Relaxed point defects in Co5Ni3B4 (Amm2)

Each is one defect in a periodic cell, named by the atoms that it adds and removes. Nearby atoms may have rearranged, and its site needn't be the most stable one. Unless it was free, the lattice is the bulk crystal's, which may come from another functional.

Cu in place of one Co atom (B32Co39CuNi24, net moment 1.1 μB), relaxed in r2SCAN:
96
Lattice="0 -7.053 -7.0148 0 -7.053 7.0148 -8.3158 0 7.0148" pbc="T T T"
Co -2.071 -7.053 -4.707
Ni -0.001 -8.235 -3.5
Ni -0.001 -5.871 -3.5
Ni -2.084 -7.053 -2.335
B -3.125 -8.825 -1.758
B -1.027 -8.825 -1.752
B -3.125 -5.281 -1.758
B -1.027 -5.281 -1.752
Co -2.079 -10.58 -1.201
Co -2.079 -3.527 -1.201
Co -4.17 -7.053 -1.142
Co -0.011 -7.053 -1.134
Ni -0.004 -11.756 -0.012
Ni -4.154 -9.403 -0.012
Ni -0.003 -9.396 0.006
Co -6.237 -8.194 0.023
Co -2.083 -8.183 0
Co -6.237 -5.912 0.023
Co -2.083 -5.924 0
Ni -4.154 -4.703 -0.012
Ni -0.003 -4.71 0.006
Ni -0.004 -2.35 -0.012
Co -8.314 -7.053 1.136
Co -4.16 -7.053 1.136
Ni -2.079 -10.58 1.171
Co -0.003 -7.053 1.157
Ni -2.079 -3.527 1.171
B -7.335 -8.85 1.738
B -5.139 -8.85 1.738
B -7.335 -5.256 1.738
B -5.139 -5.256 1.738
B -3.132 -12.354 1.758
B -1.017 -12.347 1.757
B -3.141 -8.812 1.757
B -1.026 -8.805 1.758
B -3.141 -5.294 1.757
B -1.026 -5.301 1.758
B -3.132 -1.752 1.758
B -1.017 -1.759 1.757
Co -2.087 -7.053 2.308
Co -4.154 -10.589 2.372
Co -0.004 -10.57 2.372
Cu -6.237 -7.053 2.367
Co -4.154 -3.517 2.372
Co -0.004 -3.536 2.372
Ni -4.159 -12.925 3.517
Co -6.237 -11.706 3.5
Co -2.082 -11.709 3.501
Co -2.076 -9.45 3.501
Co -6.237 -9.445 3.486
Ni -4.157 -8.235 3.515
Ni -4.157 -5.871 3.515
Co -6.237 -4.661 3.486
Co -2.076 -4.656 3.501
Co -6.237 -2.4 3.5
Co -2.082 -2.397 3.501
Ni -4.159 -1.181 3.517
Co -8.314 -10.579 4.662
Co -4.16 -10.579 4.662
Ni -6.237 -7.053 4.727
Ni -2.074 -7.053 4.679
Co -8.314 -3.527 4.662
Co -4.16 -3.527 4.662
B -7.266 -12.338 5.265
B -5.207 -12.338 5.265
B -7.292 -8.822 5.265
B -5.182 -8.822 5.265
B -3.131 -8.825 5.263
B -1.032 -8.825 5.257
B -7.292 -5.284 5.265
B -5.182 -5.284 5.265
B -3.131 -5.281 5.263
B -1.032 -5.281 5.257
B -7.266 -1.769 5.265
B -5.207 -1.769 5.265
Co -6.237 -10.572 5.817
Co -6.237 -3.534 5.817
Co -4.147 -7.053 5.881
Ni -4.155 -9.396 7.02
Co -6.237 -8.185 7.015
Co -2.075 -8.183 7.015
Co -6.237 -5.921 7.015
Co -2.075 -5.924 7.015
Ni -4.155 -4.71 7.02
Ni -6.237 -10.577 8.188
Co -4.155 -7.053 8.171
Ni -6.237 -3.529 8.188
B -7.288 -8.805 8.772
B -5.185 -8.805 8.772
B -7.288 -5.301 8.772
B -5.185 -5.301 8.772
Co -6.237 -7.053 9.323
Ni -8.314 -8.234 10.532
Ni -8.314 -5.872 10.532
Ni -6.237 -7.053 11.682
Co -8.304 -7.053 12.888

Cu in place of one Ni atom (B32Co40CuNi23, net moment 0.1 μB), relaxed in r2SCAN:
96
Lattice="0 -7.053 -7.0148 0 -7.053 7.0148 -8.3158 0 7.0148" pbc="T T T"
Co 0 -7.034 -5.86
Co -2.082 -7.066 -4.706
Ni 0 -8.233 -3.496
Ni 0 -5.871 -3.496
Co 0 -10.594 -2.352
Co 0 -3.524 -2.352
Ni -2.08 -7.054 -2.335
B -3.133 -8.825 -1.751
B -1.027 -8.826 -1.75
B -3.132 -5.281 -1.749
B -1.026 -5.28 -1.748
Co -2.082 -10.58 -1.203
Co -2.079 -3.524 -1.199
Co -4.158 -7.05 -1.139
Co 0 -7.05 -1.138
Cu 0 -11.733 0.009
Ni -4.16 -9.4 0.007
Ni 0 -9.376 0.006
Co -6.242 -8.183 -0.004
Co -2.086 -8.182 -0.007
Co -6.23 -5.926 -0.007
Co -2.078 -5.923 -0.006
Ni -4.156 -4.706 0.008
Ni 0 -4.702 0.007
Ni 0 -2.34 0.006
Ni -2.081 -10.579 1.172
Co -4.158 -7.051 1.156
Co 0 -7.05 1.155
Ni -2.079 -3.523 1.171
B -3.124 -12.351 1.757
B -1.07 -12.365 1.793
B -7.296 -8.806 1.758
B -5.176 -8.813 1.756
B -3.133 -8.808 1.757
B -1.027 -8.811 1.755
B -7.246 -5.312 1.793
B -5.192 -5.298 1.757
B -3.131 -5.296 1.755
B -1.026 -5.295 1.753
B -3.139 -1.76 1.756
B -1.02 -1.753 1.758
Co -6.234 -7.066 2.309
Co -2.079 -7.054 2.306
Co -4.159 -10.58 2.37
Co 0 -10.592 2.368
Co -4.157 -3.527 2.37
Co 0 -3.523 2.369
Ni -4.158 -12.926 3.514
Co -6.233 -11.706 3.493
Co -2.083 -11.706 3.509
Co -6.238 -9.448 3.5
Co -2.079 -9.449 3.501
Ni -4.158 -8.235 3.515
Ni 0 -8.233 3.51
Ni -4.158 -5.873 3.514
Ni 0 -5.87 3.511
Co -6.233 -4.653 3.509
Co -2.083 -4.653 3.493
Co -6.237 -2.396 3.501
Co -2.078 -2.395 3.5
Ni -4.158 -1.182 3.515
Co -4.157 -10.581 4.661
Ni -6.236 -7.054 4.68
Ni -2.082 -7.066 4.675
Co -4.159 -3.528 4.661
B -7.243 -12.349 5.228
B -1.073 -5.296 5.228
B -5.191 -12.335 5.263
B -7.289 -8.826 5.265
B -5.183 -8.825 5.264
B -3.137 -8.828 5.265
B -1.022 -8.824 5.262
B -7.289 -5.28 5.267
B -5.184 -5.281 5.266
B -3.125 -5.282 5.263
B -7.294 -1.771 5.262
B -5.178 -1.775 5.265
Co -6.234 -10.58 5.812
Co -6.237 -3.524 5.816
Co -4.158 -7.05 5.876
Co 0 -7.035 5.874
Ni -4.156 -9.4 7.021
Co -6.23 -8.182 7.008
Co -2.074 -8.183 7.011
Co -6.238 -5.923 7.009
Co -2.086 -5.926 7.008
Ni -4.159 -4.706 7.023
Ni -6.235 -10.579 8.186
Co -4.158 -7.051 8.171
Ni -6.237 -3.523 8.185
B -7.288 -8.811 8.77
B -5.183 -8.808 8.772
B -7.29 -5.295 8.768
B -5.185 -5.296 8.769
Co -6.236 -7.054 9.32
Ni -6.234 -7.066 11.69

Cu in place of one B atom (B31Co40CuNi24, net moment 0.1 μB), relaxed in r2SCAN:
96
Lattice="0 -7.053 -7.0148 0 -7.053 7.0148 -8.3158 0 7.0148" pbc="T T T"
Co 0 -7.067 -5.859
Co -2.084 -7.06 -4.716
Ni -0.061 -5.894 -3.674
Co -0.002 -10.59 -2.352
Ni -2.079 -7.06 -2.35
Co -0.025 -3.38 -2.363
B -1.059 -8.867 -1.763
B -3.129 -8.825 -1.753
B -1.086 -5.285 -1.756
B -3.092 -5.281 -1.749
Co -2.087 -10.591 -1.2
Co -2.07 -3.518 -1.187
Co -0.045 -7.206 -1.117
Co -4.145 -7.046 -1.136
Ni -0.003 -11.766 0.013
Ni -4.149 -9.384 0.014
Ni -0.003 -9.423 0.019
Co -6.228 -8.161 0.009
Co -2.079 -8.195 0
Co -6.229 -5.91 -0.013
Co -2.074 -5.939 -0.012
Ni -4.143 -4.708 0.002
Ni -0.053 -4.684 0.152
Ni -2.08 -10.565 1.169
Co -4.152 -7.053 1.156
Ni -2.086 -3.52 1.179
B -1.095 -12.327 1.722
B -7.243 -5.281 1.725
B -5.165 -5.299 1.729
B -3.126 -12.342 1.758
B -7.262 -8.811 1.756
B -5.188 -8.808 1.757
B -3.128 -8.807 1.76
B -1.024 -8.805 1.76
B -3.123 -5.301 1.756
B -1.07 -5.313 1.786
B -3.13 -1.759 1.757
B -1.04 -1.758 1.756
Co -2.079 -7.059 2.313
Co -6.235 -7.047 2.304
Co -4.152 -10.575 2.373
Co -4.153 -3.524 2.363
Co -0.001 -3.512 2.371
Co -6.18 -4.616 3.383
Ni -4.144 -12.922 3.523
Co -6.229 -11.717 3.51
Co -2.076 -11.69 3.508
Co -6.228 -9.469 3.488
Co -2.078 -9.435 3.503
Ni -8.311 -8.24 3.511
Ni -4.147 -8.244 3.509
Ni -0.002 -8.207 3.506
Ni -4.155 -5.885 3.511
Ni -0.002 -5.864 3.519
Co -2.087 -4.658 3.506
Co -6.236 -2.372 3.498
Co -2.082 -2.399 3.499
Ni -4.152 -1.176 3.509
Co -4.143 -10.584 4.666
Ni -6.179 -7.215 4.65
Ni -2.086 -7.038 4.682
Co -4.161 -3.523 4.654
B -7.292 -12.329 5.267
B -5.164 -12.33 5.266
B -7.275 -8.874 5.267
B -5.151 -8.857 5.278
B -3.131 -8.817 5.268
B -1.058 -8.776 5.275
Cu -7.291 -5.312 5.251
B -5.164 -5.284 5.259
B -3.166 -5.28 5.264
B -1.028 -5.278 5.266
B -7.275 -1.709 5.266
B -5.151 -1.73 5.254
Co -6.229 -10.594 5.811
Co -6.188 -3.388 5.844
Co -4.161 -7.046 5.89
Co -0.002 -7.035 5.877
Ni -4.152 -9.4 7.026
Co -6.24 -8.199 7.018
Co -2.084 -8.178 7.011
Co -2.088 -5.918 7.005
Ni -4.155 -4.689 7.022
Ni -8.312 -2.334 7.026
Co -6.179 -5.95 7.14
Ni -6.229 -10.554 8.16
Co -8.308 -7.055 8.173
Co -4.152 -7.057 8.18
Ni -6.232 -3.533 8.193
B -7.284 -8.805 8.774
B -5.184 -8.806 8.772
B -7.267 -5.305 8.804
B -5.153 -5.293 8.804
Co -6.229 -7.067 9.35
Co -8.308 -10.574 9.388
Ni -6.229 -7.032 11.702
